Relaxed structures from a DFT study of the reaction Si-O + HBr → Si-Br + H-O of one molecule with one Si-O bond in organosilicate glass (SiCOH) with CH2 as a quarter of its bridges (modelled as Si32C16O48H32)

They can include metastable forms, forms that only their symmetry keeps from distorting, and reference structures, such as a clean host or a free molecule. Many lattices were held, and may come from another functional. Learned potentials proposed many of the starting structures, and made any amorphous part.

A cell of the film with the gas or its products, at a minimum along the reaction's path (1 Br, 16 C, 33 H, 48 O and 32 Si atoms), relaxed in r2SCAN+rVV10:
130
Lattice="11.8382 0.1619 0.2626 0.1612 11.999 0.07 0.2624 0.0721 12.0268" pbc="T T T"
H 0.128 0.216 0.041
O 8.074 4.045 0.495
H 9.935 9.961 0.723
O 4.829 1.424 0.828
H 1.473 0.963 0.932
O 8.356 6.591 0.952
O 2.448 9.816 1.019
H 7.477 11.525 1.071
H 4.158 3.864 1.456
Si 8.574 8.092 1.569
Si 5.952 9.691 1.586
Si 8.086 5.16 1.682
H 7.329 2.487 1.776
C 6.737 11.341 1.858
O 7.1 8.625 2.004
Si 5.641 0.89 2.154
H 1.134 4.875 2.203
H 10.366 4.835 2.441
O 6.66 5.105 2.447
C 4.123 4.063 2.535
H 2.54 7.369 2.539
O 4.646 9.509 2.53
Si 3.029 9.675 2.521
H 3.967 5.152 2.637
C 6.725 2.274 2.665
H 7.326 11.169 2.776
O 2.362 1.717 2.945
H 0.281 3.484 2.889
H 10.636 8.224 2.873
C 9.406 4.952 2.964
C 1.069 4.221 3.083
C 9.588 8.016 3.134
H 1.156 8.299 3.101
Si 5.865 3.849 3.197
C 2.244 8.186 3.213
Si 2.658 3.293 3.343
O 2.606 11.046 3.275
O 4.636 0.547 3.406
H 7.416 1.952 3.45
H 9.258 4.035 3.55
Si 3.044 0.45 3.738
H 9.275 8.84 3.79
Si 9.669 6.42 4.102
Si 0.653 5.202 4.586
O 11.202 6.331 4.668
O 3.018 3.299 4.942
Si 2.515 7.614 4.925
O 1.932 6.109 4.995
H 6.877 0.726 5.125
C 6.075 4.065 5.053
H 7.061 4.555 5.124
O 4.094 7.56 5.329
H 5.346 4.817 5.399
O 8.651 6.394 5.393
C 2.678 0.57 5.523
H 1.605 0.367 5.624
H 8.24 1.724 5.653
O 0.355 4.194 5.825
C 7.276 1.303 5.971
O 1.736 8.586 5.959
H 8.113 10.106 6.095
H 9.545 11.116 6.15
H 3.365 11.773 6.123
Si 3.112 2.226 6.166
O 6.579 7.755 6.228
Si 6.133 2.718 6.35
Si 5.018 8.002 6.573
O 4.631 2.196 6.713
Si 7.914 6.963 6.72
Br 10.986 1.218 6.84
C 8.775 10.658 6.784
O 4.742 9.561 6.904
O 11.166 9.111 7.207
O 2.106 2.811 7.312
Si 1.013 4.007 7.282
Si 0.902 8.947 7.286
Si 7.704 12.065 7.395
O 8.872 7.953 7.553
O 7.489 5.796 7.748
O 1.297 10.46 7.729
O 6.715 3.315 7.759
O 1.734 5.383 7.761
Si 9.661 9.356 7.771
O 6.223 11.503 7.76
O 4.615 7.159 7.884
H 11.828 1.185 8.007
Si 5.005 10.564 8.155
O 3.672 11.432 8.423
O 1.264 7.873 8.459
O 11.664 3.857 8.601
O 8.098 0.741 8.707
Si 6.853 4.625 8.665
Si 2.142 11.164 8.921
Si 1.613 6.386 9.034
O 1.383 0.649 9.235
O 5.383 5.06 9.223
Si 4.614 6.478 9.345
H 3.896 2.187 9.408
O 9.827 9.664 9.372
O 5.319 9.735 9.495
O 3.062 6.359 9.796
O 7.797 4.309 9.93
Si 11.687 4.144 10.204
C 0.313 5.765 10.205
H 2.692 9.184 10.24
Si 7.724 0.695 10.276
H 11.228 6.502 10.3
O 7.614 8.819 10.369
C 2.078 10.08 10.385
O 6.128 0.732 10.522
C 3.599 2.122 10.464
O 5.404 7.351 10.457
H 1.042 9.748 10.533
Si 1.807 1.598 10.553
O 0.907 2.953 10.605
Si 6.02 8.834 10.626
Si 8.905 9.749 10.716
O 10.233 3.824 10.797
H 3.68 3.14 10.867
O 8.396 1.956 11.039
O 8.469 11.304 10.963
Si 8.675 3.555 11.051
H 0.619 5.948 11.243
Si 4.747 0.98 11.345
O 4.172 11.541 11.589
Si 2.655 10.988 11.859
C 1.464 0.515 12.03
H 10.567 8.5 11.985
O 5.753 9.402 12.098
C 9.732 9.16 12.269

A cell of the film with the gas or its products, at a minimum along the reaction's path (1 Br, 16 C, 33 H, 48 O and 32 Si atoms), relaxed in r2SCAN+rVV10:
130
Lattice="11.8382 0.1619 0.2626 0.1612 11.999 0.07 0.2624 0.0721 12.0268" pbc="T T T"
C 1.173 0.585 0.076
O 8.001 3.962 0.473
H 9.842 9.879 0.652
O 2.458 9.883 0.844
O 8.342 6.483 0.9
O 4.874 1.135 0.99
H 1.39 0.935 1.091
H 7.638 11.468 1.303
H 4.132 3.848 1.461
Si 8.527 7.992 1.499
Si 5.993 9.682 1.565
Si 8.036 5.076 1.659
H 7.229 2.419 1.79
O 7.024 8.478 1.898
C 6.872 11.233 2.053
H 0.991 4.653 2.159
Si 5.711 0.741 2.331
Si 3.014 9.629 2.35
H 10.306 4.718 2.439
O 6.607 5.049 2.423
H 2.777 7.278 2.351
O 4.631 9.494 2.415
C 4.076 4.021 2.542
C 6.699 2.232 2.733
H 3.909 5.105 2.662
H 1.245 8.027 2.782
H 10.609 8.113 2.765
O 2.445 1.615 2.873
H 0.22 3.253 2.92
C 9.344 4.865 2.952
C 2.325 8.054 2.988
H 7.409 10.968 2.978
C 0.982 4.029 3.062
C 9.564 7.927 3.059
Si 5.815 3.814 3.21
O 2.584 10.953 3.186
Si 2.625 3.194 3.31
O 4.66 0.385 3.543
H 7.467 2.018 3.483
H 9.176 3.963 3.556
Si 3.037 0.328 3.704
H 9.29 8.771 3.708
Si 9.629 6.349 4.065
Si 0.615 5.072 4.541
O 11.16 6.202 4.643
Si 2.473 7.504 4.742
O 1.941 5.969 4.805
O 2.943 3.202 4.921
H 6.932 0.822 5.114
C 5.991 4.078 5.058
H 6.96 4.599 5.141
O 8.6 6.388 5.344
O 3.994 7.534 5.33
C 2.547 0.485 5.45
H 5.234 4.811 5.384
H 1.452 0.414 5.491
O 1.487 8.401 5.644
H 8.256 1.803 5.762
O 0.351 4.109 5.839
H 8.414 10.334 5.898
C 7.274 1.369 6.003
Si 3.085 2.1 6.103
H 3.097 11.629 6.071
O 6.494 7.722 6.177
Si 6.077 2.738 6.357
H 9.708 11.404 6.411
O 4.597 2.102 6.648
Si 4.942 8.009 6.552
Si 7.868 6.997 6.663
C 8.871 10.797 6.788
O 4.672 9.574 6.851
Si 0.941 8.821 7.1
O 11.181 9.134 7.226
O 2.075 2.65 7.295
Si 1.01 3.9 7.291
O 8.821 8.052 7.412
Si 7.647 12.078 7.385
O 1.708 10.159 7.493
O 7.519 5.831 7.732
Si 9.666 9.407 7.733
O 6.166 11.489 7.694
O 6.56 3.392 7.775
O 1.83 5.21 7.761
O 4.593 7.194 7.901
Si 4.866 10.637 8.074
O 1.323 7.718 8.23
Br 11.526 0.414 8.275
O 3.554 11.555 8.282
H 2.022 1.734 8.611
O 8.025 0.754 8.7
O 11.707 3.767 8.66
Si 6.862 4.685 8.671
Si 1.942 11.296 8.676
Si 1.639 6.312 8.951
O 5.465 5.199 9.333
O 9.774 9.623 9.35
O 1.951 1.119 9.396
Si 4.594 6.56 9.385
O 5.139 9.849 9.457
O 3.042 6.323 9.787
O 7.865 4.278 9.869
H 4.016 2.84 9.961
H 11.194 6.567 10.03
H 2.281 9.39 10.057
Si 11.691 4.202 10.239
O 7.489 8.885 10.218
Si 7.711 0.696 10.277
C 12.085 6.002 10.339
C 1.79 10.352 10.258
H 0.732 10.128 10.446
O 5.25 7.516 10.516
O 6.123 0.815 10.562
Si 5.913 8.991 10.57
Si 8.815 9.729 10.654
O 1 3.21 10.772
Si 1.989 1.924 10.877
O 10.261 3.834 10.861
O 8.458 1.927 11.009
C 3.754 2.477 10.965
Si 8.694 3.528 11.031
O 8.418 11.289 10.952
H 0.48 6.132 11.108
Si 4.782 1.021 11.448
O 4.046 11.679 11.368
H 3.912 3.311 11.654
Si 2.554 11.119 11.736
H 10.469 8.441 11.871
H 0.351 0.511 12.009
O 5.82 9.66 12.029
C 9.633 9.083 12.194

A cell of the film after the reaction (1 Br, 16 C, 33 H, 48 O and 32 Si atoms), relaxed in r2SCAN+rVV10:
130
Lattice="11.8382 0.1619 0.2626 0.1612 11.999 0.07 0.2624 0.0721 12.0268" pbc="T T T"
C 1.182 0.606 0.079
O 8.005 3.961 0.468
H 9.845 9.879 0.656
O 8.344 6.483 0.897
O 2.443 9.901 0.86
O 4.866 1.14 0.987
H 1.41 0.962 1.09
H 7.621 11.456 1.286
H 4.135 3.833 1.456
Si 8.524 7.992 1.498
Si 5.978 9.67 1.562
Si 8.042 5.074 1.654
H 7.235 2.412 1.785
O 7.02 8.476 1.894
C 6.857 11.226 2.04
H 0.999 4.654 2.152
Si 5.707 0.739 2.324
H 2.689 7.289 2.343
H 10.313 4.725 2.433
O 6.616 5.042 2.421
O 4.619 9.484 2.418
Si 3.003 9.636 2.363
C 4.082 4.016 2.535
H 3.918 5.101 2.647
C 6.703 2.225 2.727
H 1.203 8.084 2.842
H 10.601 8.127 2.768
O 2.445 1.617 2.886
H 0.226 3.252 2.908
C 9.351 4.867 2.946
C 2.291 8.073 3.006
H 7.399 10.96 2.962
C 0.985 4.029 3.055
C 9.558 7.932 3.059
Si 5.821 3.808 3.204
O 2.586 10.957 3.21
Si 2.63 3.198 3.311
O 4.663 0.389 3.544
H 7.468 2.007 3.478
H 9.186 3.964 3.55
Si 3.042 0.334 3.719
H 9.274 8.771 3.71
Si 9.63 6.352 4.06
Si 0.614 5.073 4.531
O 11.164 6.211 4.631
Si 2.476 7.498 4.75
O 1.946 5.962 4.793
O 2.952 3.216 4.922
H 6.901 0.798 5.113
C 6 4.071 5.053
H 6.971 4.588 5.132
O 8.602 6.388 5.34
O 4.006 7.522 5.319
H 5.247 4.807 5.379
H 1.465 0.421 5.511
C 2.56 0.5 5.467
H 8.242 1.772 5.738
O 1.506 8.376 5.684
O 0.341 4.113 5.829
H 8.422 10.325 5.896
C 7.26 1.348 5.994
Si 3.088 2.122 6.112
H 3.117 11.65 6.092
O 6.5 7.731 6.181
Si 6.084 2.734 6.355
H 9.71 11.402 6.413
Si 4.943 8.001 6.549
O 4.596 2.126 6.669
Si 7.874 6.998 6.66
C 8.874 10.79 6.787
O 4.656 9.562 6.854
Si 0.949 8.826 7.125
O 11.19 9.133 7.235
O 2.073 2.679 7.298
Si 0.997 3.921 7.284
O 8.834 8.045 7.41
Si 7.643 12.065 7.382
O 1.706 10.176 7.496
O 1.797 5.247 7.744
O 7.521 5.832 7.728
Si 9.673 9.403 7.735
O 6.166 11.468 7.694
O 6.596 3.383 7.764
O 4.594 7.174 7.892
Si 4.862 10.621 8.079
Br 11.517 0.423 8.278
O 1.329 7.75 8.283
O 3.56 11.549 8.3
H 2.009 1.743 8.604
O 8.02 0.747 8.694
O 11.7 3.781 8.656
Si 6.876 4.679 8.663
Si 1.941 11.308 8.684
Si 1.635 6.322 8.963
O 5.468 5.174 9.317
O 1.948 1.124 9.388
Si 4.599 6.537 9.375
O 9.774 9.617 9.351
O 5.14 9.824 9.455
O 3.048 6.297 9.782
H 4.027 2.812 9.927
O 7.879 4.283 9.864
H 11.194 6.574 10.048
H 2.253 9.4 10.07
Si 11.693 4.206 10.237
O 7.492 8.876 10.231
Si 7.714 0.69 10.272
C 1.775 10.369 10.269
C 12.084 6.005 10.352
O 5.263 7.487 10.506
H 0.714 10.158 10.457
O 6.127 0.801 10.563
Si 5.913 8.968 10.57
Si 8.818 9.725 10.657
O 1.014 3.22 10.756
Si 1.999 1.933 10.868
C 3.768 2.475 10.941
O 10.27 3.824 10.866
O 8.424 11.286 10.949
O 8.458 1.926 11.001
Si 8.7 3.525 11.028
H 0.481 6.124 11.123
Si 4.785 1.018 11.443
O 4.045 11.677 11.368
H 3.937 3.324 11.608
Si 2.55 11.13 11.744
H 10.472 8.441 11.877
H 0.359 0.54 12.021
O 5.797 9.632 12.029
C 9.636 9.084 12.197

A cell of the film with the gas or its products, at a minimum along the reaction's path (1 Br, 16 C, 33 H, 48 O and 32 Si atoms), relaxed in r2SCAN+rVV10:
130
Lattice="11.8382 0.1619 0.2626 0.1612 11.999 0.07 0.2624 0.0721 12.0268" pbc="T T T"
O 8.192 4.059 0.416
Br 2.694 6.605 0.585
H 9.788 10.059 0.724
H 1.38 1.043 0.827
O 4.864 1.458 0.793
O 8.392 6.608 0.88
O 2.276 9.945 1.018
H 7.373 11.42 0.974
H 4.201 3.902 1.357
Si 8.502 8.109 1.523
Si 5.814 9.619 1.483
Si 8.143 5.169 1.599
H 7.397 2.433 1.673
C 6.637 11.261 1.773
O 6.98 8.561 1.891
H 1.164 4.835 2.041
Si 5.663 0.875 2.103
O 6.703 5.081 2.321
C 4.189 4.053 2.443
H 10.406 4.867 2.397
O 4.501 9.424 2.416
Si 2.903 9.73 2.488
C 6.801 2.235 2.571
H 4.067 5.141 2.579
H 1.665 7.671 2.574
H 7.24 11.045 2.673
H 0.338 3.44 2.765
O 2.409 1.747 2.879
C 1.098 4.211 2.94
C 9.437 4.979 2.904
H 10.505 8.391 2.894
Si 5.926 3.82 3.077
C 9.479 8.065 3.119
Si 2.708 3.329 3.242
C 1.913 8.441 3.308
O 2.65 11.114 3.285
O 4.685 0.601 3.398
H 7.496 1.932 3.359
H 9.288 4.061 3.49
H 0.962 8.934 3.556
Si 3.088 0.516 3.715
H 9.061 8.823 3.797
Si 9.684 6.45 4.037
Si 0.669 5.207 4.418
O 11.245 6.38 4.526
O 3.072 3.378 4.845
O 1.961 6.102 4.821
C 6.141 4.086 4.92
Si 2.454 7.64 4.854
H 7.128 4.574 4.983
H 6.862 0.72 5.069
O 4.067 7.614 5.109
H 5.412 4.848 5.238
O 8.736 6.39 5.381
C 2.687 0.692 5.493
H 8.251 1.721 5.523
H 1.601 0.549 5.573
O 0.348 4.171 5.64
H 9.045 10.715 5.816
C 7.29 1.324 5.882
O 6.523 7.612 6.046
Si 3.166 2.348 6.102
O 1.806 8.473 6.077
H 3.313 11.885 6.132
Si 6.195 2.778 6.241
Si 4.988 7.976 6.379
Si 7.92 7.026 6.626
O 4.684 2.317 6.665
O 4.812 9.536 6.757
C 9.177 10.997 6.872
H 10.055 11.666 6.885
Si 0.968 4.056 7.122
O 2.159 2.966 7.228
O 11.198 9.03 7.225
O 8.727 8.231 7.324
Si 0.928 8.94 7.326
Si 7.773 12.137 7.335
O 6.88 3.415 7.583
O 1.554 5.509 7.568
O 6.358 11.395 7.625
O 4.503 7.136 7.676
Si 9.71 9.449 7.734
O 1.306 10.479 7.682
O 7.611 5.93 7.778
Si 5.078 10.529 8.013
O 3.747 11.405 8.271
O 11.614 3.833 8.408
Si 6.933 4.678 8.558
O 1.269 7.933 8.563
O 8.039 0.871 8.663
Si 2.22 11.197 8.829
Si 1.533 6.376 8.932
O 5.405 5.051 8.997
O 1.518 0.691 9.123
Si 4.603 6.44 9.118
H 3.953 2.343 9.432
O 9.808 9.609 9.358
O 5.351 9.723 9.373
O 3.048 6.21 9.601
O 7.761 4.308 9.887
Si 11.643 4.101 10.017
Si 7.658 0.709 10.222
H 11.169 6.481 10.16
O 5.346 7.324 10.248
H 2.787 9.254 10.226
C 12.075 5.88 10.337
C 2.138 10.132 10.315
O 6.063 0.711 10.449
Si 1.833 1.646 10.442
O 0.929 2.993 10.412
O 7.583 8.766 10.358
H 1.11 9.761 10.414
C 3.614 2.193 10.467
Si 5.977 8.791 10.52
O 10.212 3.691 10.6
Si 8.856 9.733 10.678
O 8.4 11.293 10.842
O 8.304 1.946 11.041
H 3.66 3.175 10.957
Si 8.665 3.527 10.972
H 0.511 5.861 11.127
H 3.01 6.368 11.178
Si 4.727 1.01 11.329
O 4.136 11.588 11.622
Si 2.596 11.062 11.815
H 0.332 0.373 11.903
C 1.408 0.595 11.915
H 10.549 8.615 12.028
O 5.623 9.328 11.987
C 9.662 9.224 12.265

A cell of the film with the gas or its products, at a minimum along the reaction's path (1 Br, 16 C, 33 H, 48 O and 32 Si atoms), relaxed in r2SCAN+rVV10:
130
Lattice="11.8382 0.1619 0.2626 0.1612 11.999 0.07 0.2624 0.0721 12.0268" pbc="T T T"
O 8.202 4.063 0.412
H 2.636 7.945 0.355
Br 2.978 6.571 0.637
H 9.829 10.052 0.713
H 1.356 0.919 0.842
O 4.897 1.474 0.772
O 8.412 6.611 0.879
O 2.353 9.77 0.948
H 7.405 11.428 0.982
H 4.239 3.934 1.344
Si 8.529 8.111 1.519
Si 5.843 9.627 1.483
Si 8.16 5.172 1.597
H 7.415 2.444 1.679
C 6.66 11.272 1.772
O 7.01 8.571 1.887
H 1.174 4.906 2.049
Si 5.681 0.886 2.09
O 6.722 5.088 2.327
C 4.208 4.076 2.431
H 10.423 4.87 2.394
O 4.537 9.434 2.433
Si 2.936 9.713 2.474
C 6.814 2.244 2.573
H 4.102 5.162 2.597
H 1.66 7.702 2.622
H 0.353 3.479 2.713
H 7.252 11.059 2.68
O 2.413 1.783 2.809
C 1.109 4.244 2.921
C 9.454 4.979 2.902
H 10.526 8.389 2.905
Si 5.941 3.829 3.079
C 9.497 8.064 3.12
O 2.632 11.17 3.099
Si 2.715 3.353 3.21
C 1.925 8.476 3.348
O 4.678 0.612 3.365
H 7.504 1.939 3.364
H 9.306 4.06 3.486
Si 3.074 0.535 3.632
H 0.992 8.996 3.609
H 9.075 8.822 3.795
Si 9.697 6.448 4.041
Si 0.679 5.206 4.424
O 11.258 6.382 4.534
O 3.071 3.364 4.813
O 1.977 6.098 4.815
C 6.132 4.087 4.925
Si 2.469 7.634 4.876
H 7.114 4.585 5.003
H 6.922 0.738 5.056
O 4.081 7.612 5.117
H 5.392 4.84 5.241
C 2.649 0.668 5.41
O 8.753 6.381 5.385
H 1.56 0.543 5.486
H 8.283 1.759 5.549
O 0.357 4.16 5.637
H 9.014 10.694 5.808
C 7.321 1.342 5.882
O 6.54 7.603 6.023
H 3.263 11.847 6.041
Si 3.154 2.312 6.053
O 1.818 8.431 6.119
Si 6.184 2.765 6.235
Si 5.01 7.964 6.385
O 4.675 2.25 6.603
Si 7.921 7.006 6.627
O 4.843 9.528 6.756
C 9.163 10.979 6.862
H 10.051 11.635 6.859
Si 0.977 4.029 7.122
O 2.165 2.928 7.193
O 11.181 9.015 7.193
Si 7.62 0.145 7.26
O 8.717 8.207 7.348
Si 0.901 8.895 7.341
O 6.813 3.399 7.603
O 1.542 5.481 7.58
O 6.35 11.427 7.602
O 4.544 7.128 7.682
Si 9.701 9.435 7.726
O 1.284 10.437 7.689
O 7.595 5.898 7.761
Si 5.089 10.539 7.999
O 3.737 11.396 8.227
O 11.643 3.77 8.418
Si 6.9 4.671 8.567
O 1.185 7.889 8.587
O 8.05 0.863 8.666
Si 2.225 11.158 8.807
O 5.392 5.059 9.038
Si 1.538 6.341 8.959
O 1.497 0.631 9.134
Si 4.577 6.448 9.143
O 9.821 9.615 9.348
H 3.903 2.274 9.426
O 5.376 9.772 9.382
O 3.039 6.235 9.584
O 7.751 4.3 9.883
Si 11.648 4.04 10.028
H 2.874 9.208 10.143
Si 7.655 0.7 10.222
O 5.356 7.355 10.235
H 11.188 6.411 10.252
C 2.211 10.069 10.28
O 6.056 0.682 10.432
C 12.1 5.809 10.373
O 7.6 8.776 10.359
H 1.192 9.673 10.387
Si 1.809 1.567 10.464
C 3.584 2.135 10.468
O 0.882 2.895 10.46
Si 5.993 8.809 10.512
O 10.195 3.655 10.576
Si 8.877 9.737 10.673
O 8.416 11.294 10.849
H 3.624 3.128 10.937
Si 8.653 3.519 10.968
O 8.271 1.943 11.053
H 0.585 5.754 11.154
Si 4.734 0.989 11.329
O 4.163 11.563 11.682
Si 2.642 10.98 11.798
H 0.334 0.23 11.895
C 1.405 0.474 11.924
H 10.57 8.603 12.01
O 5.64 9.328 11.991
C 9.691 9.221 12.257

A cell of the film with the gas or its products, at a minimum along the reaction's path (1 Br, 16 C, 33 H, 48 O and 32 Si atoms), relaxed in r2SCAN+rVV10:
130
Lattice="11.8382 0.1619 0.2626 0.1612 11.999 0.07 0.2624 0.0721 12.0268" pbc="T T T"
H 10.01 10.05 0.468
O 8.352 6.713 0.721
H 1.241 0.998 0.95
O 4.92 1.392 0.863
O 2.305 9.87 1.174
H 7.6 11.582 1.224
H 4.105 3.875 1.332
Si 8.079 5.264 1.411
Si 8.668 8.186 1.362
H 7.354 2.561 1.645
Si 6.053 9.775 1.62
O 7.245 8.717 1.967
C 6.836 11.404 1.995
Si 5.737 0.961 2.21
H 10.356 4.875 2.181
H 1.083 4.955 2.217
O 6.644 5.189 2.158
H 10.883 7.986 2.311
C 4.111 4.129 2.4
H 3.953 5.222 2.442
O 4.693 9.519 2.475
C 6.797 2.406 2.576
Si 3.077 9.728 2.602
C 9.396 5.031 2.697
H 2.562 7.43 2.731
H 0.287 3.509 2.84
C 9.879 8.023 2.762
O 2.429 1.782 2.941
H 7.393 11.217 2.928
Si 5.88 3.977 3.011
C 1.054 4.261 3.068
Si 2.677 3.38 3.288
H 9.219 4.126 3.294
H 1.219 8.408 3.271
H 7.527 2.188 3.361
C 2.305 8.268 3.399
H 9.855 8.918 3.397
O 2.77 11.12 3.375
O 4.737 0.702 3.491
Si 3.138 0.565 3.79
Si 9.71 6.508 3.81
Si 0.577 5.188 4.594
O 11.102 6.265 4.621
C 6.077 4.284 4.848
O 3.037 3.467 4.885
H 7.07 4.764 4.901
O 8.553 6.757 4.935
H 6.803 1.053 5.071
H 5.37 5.072 5.143
O 1.776 6.151 5.079
Si 2.481 7.601 5.101
H 1.627 0.606 5.639
C 2.711 0.772 5.559
O 4.016 7.342 5.559
H 8.219 1.917 5.668
H 8.722 10.878 5.686
O 0.277 4.184 5.843
C 7.21 1.578 5.947
Si 3.148 2.45 6.152
O 1.763 8.55 6.207
H 3.35 12.001 6.237
Si 6.128 3.05 6.251
O 6.459 7.154 6.423
Si 8.066 6.994 6.455
O 4.664 2.489 6.692
C 8.936 11.142 6.734
H 9.806 11.819 6.687
Si 4.989 7.697 6.793
O 11.062 9.29 6.924
O 4.946 9.3 6.991
O 8.654 8.336 7.119
Si 7.402 0.268 7.239
O 2.166 3.025 7.314
Si 0.879 3.993 7.329
O 8.514 5.699 7.349
Si 0.692 9.005 7.315
Si 9.574 9.603 7.519
O 6.142 11.506 7.543
O 6.668 3.829 7.581
O 1.108 10.475 7.855
O 1.349 5.416 8.012
Si 5.032 10.484 8.093
O 4.49 6.984 8.167
O 3.609 11.227 8.269
Si 7.579 4.861 8.391
O 11.536 3.525 8.512
O 0.614 7.896 8.522
O 7.836 0.921 8.676
Si 2.122 11.149 8.942
O 9.732 9.731 9.141
O 1.519 0.68 9.24
O 6.725 5.98 9.166
Si 0.748 6.412 9.151
O 8.417 4.066 9.512
Si 5.202 6.363 9.498
O 5.392 9.864 9.527
H 10.261 5.8 9.568
H 3.924 2.409 9.651
O 4.514 4.985 9.969
Si 11.477 3.831 10.118
H 3.557 4.95 10.084
Si 7.492 0.668 10.23
C 11.166 5.684 10.183
O 7.615 8.779 10.29
H 2.742 9.237 10.326
C 2.067 10.093 10.44
O 5.913 0.529 10.474
O 1.005 3.067 10.484
H 1.051 9.684 10.525
Si 8.878 9.778 10.528
Si 1.803 1.63 10.571
C 3.574 2.147 10.658
O 5.285 7.506 10.651
Si 6.046 8.935 10.659
O 8.386 11.312 10.8
O 10.307 3.035 10.895
Si 8.724 3.356 10.93
Br 2.057 6.645 10.966
O 7.979 1.938 11.106
H 10.935 6.064 11.183
H 3.614 3.068 11.251
Si 4.674 0.923 11.445
H 10.605 8.571 11.748
O 4.039 11.545 11.8
C 1.307 0.553 12.028
C 9.786 9.249 12.039
Si 2.512 11.005 11.963
O 5.923 9.624 12.095
H 12.068 0.504 12.233
O 8.372 4.273 12.2

A cell of the film after the reaction (1 Br, 16 C, 33 H, 48 O and 32 Si atoms), relaxed in r2SCAN+rVV10:
130
Lattice="11.8382 0.1619 0.2626 0.1612 11.999 0.07 0.2624 0.0721 12.0268" pbc="T T T"
H 10.002 10.05 0.474
O 8.372 6.7 0.724
H 1.238 1.002 0.943
O 4.923 1.38 0.866
O 2.298 9.873 1.169
H 7.606 11.566 1.241
H 4.118 3.873 1.324
Si 8.101 5.253 1.419
Si 8.667 8.179 1.365
H 7.358 2.549 1.643
Si 6.048 9.767 1.617
O 7.233 8.698 1.953
C 6.836 11.39 2.006
Si 5.74 0.951 2.214
H 10.376 4.881 2.196
H 1.097 4.963 2.212
O 6.662 5.178 2.158
H 10.874 8.006 2.33
C 4.123 4.129 2.392
H 3.967 5.222 2.434
O 4.685 9.511 2.468
C 6.803 2.396 2.576
Si 3.071 9.729 2.597
C 9.414 5.03 2.711
H 2.539 7.436 2.727
H 0.298 3.518 2.832
C 9.867 8.029 2.775
O 2.436 1.784 2.936
H 7.385 11.199 2.942
Si 5.89 3.97 3.008
C 1.066 4.267 3.062
Si 2.687 3.382 3.281
H 9.243 4.125 3.309
H 1.208 8.423 3.281
H 7.535 2.179 3.36
C 2.294 8.276 3.398
H 9.828 8.924 3.41
O 2.77 11.123 3.369
O 4.74 0.698 3.496
Si 3.139 0.567 3.787
Si 9.719 6.511 3.821
Si 0.591 5.193 4.589
O 11.121 6.28 4.62
C 6.084 4.282 4.844
O 3.05 3.469 4.878
H 7.076 4.764 4.897
O 8.568 6.743 4.956
H 6.843 1.064 5.068
H 5.374 5.07 5.136
O 1.795 6.149 5.077
Si 2.483 7.607 5.098
O 4.023 7.361 5.548
H 1.621 0.618 5.632
C 2.707 0.776 5.556
H 8.244 1.936 5.696
H 8.697 10.861 5.689
O 0.287 4.188 5.837
C 7.233 1.588 5.952
Si 3.155 2.452 6.145
Si 6.135 3.05 6.248
O 1.76 8.547 6.209
H 3.34 12.004 6.237
O 6.46 7.146 6.424
Si 8.067 6.989 6.469
O 4.673 2.48 6.681
C 8.928 11.136 6.73
H 9.801 11.807 6.663
Si 4.992 7.701 6.788
O 11.056 9.289 6.926
O 4.966 9.304 6.989
O 8.648 8.334 7.13
Si 7.407 0.273 7.24
O 2.181 3.036 7.309
Si 0.888 3.996 7.322
Si 0.688 9.005 7.315
O 8.509 5.702 7.376
Si 9.569 9.602 7.524
O 6.137 11.525 7.531
O 6.666 3.83 7.581
O 1.105 10.475 7.853
O 1.349 5.418 8.014
Si 5.039 10.492 8.086
O 4.478 6.989 8.157
O 3.608 11.219 8.261
Si 7.564 4.86 8.407
O 11.545 3.517 8.496
O 0.605 7.896 8.521
O 7.843 0.913 8.682
Si 2.122 11.149 8.937
Si 0.733 6.411 9.149
O 9.725 9.734 9.145
O 1.526 0.682 9.233
O 6.698 5.971 9.178
O 8.397 4.063 9.53
H 10.252 5.783 9.536
Si 5.176 6.371 9.497
O 5.413 9.884 9.52
H 3.927 2.423 9.661
O 4.472 5.005 9.979
Si 11.475 3.822 10.101
H 3.516 4.983 10.107
Si 7.49 0.662 10.236
C 11.149 5.673 10.164
O 7.614 8.765 10.3
H 2.739 9.237 10.324
C 2.064 10.093 10.435
O 5.908 0.537 10.468
O 1.006 3.071 10.473
H 1.048 9.686 10.518
Si 8.873 9.771 10.534
Si 1.804 1.633 10.566
O 5.262 7.525 10.638
C 3.574 2.153 10.664
Si 6.043 8.941 10.655
O 8.372 11.301 10.808
O 10.309 3.011 10.868
Si 8.729 3.342 10.935
Br 2.019 6.655 10.982
O 7.981 1.927 11.117
H 10.901 6.051 11.16
H 3.609 3.071 11.261
Si 4.672 0.924 11.445
H 10.608 8.572 11.755
O 4.033 11.547 11.791
C 1.303 0.556 12.021
C 9.784 9.245 12.045
Si 2.506 11.007 11.958
O 5.917 9.633 12.09
H 12.064 0.509 12.226
O 8.409 4.255 12.217
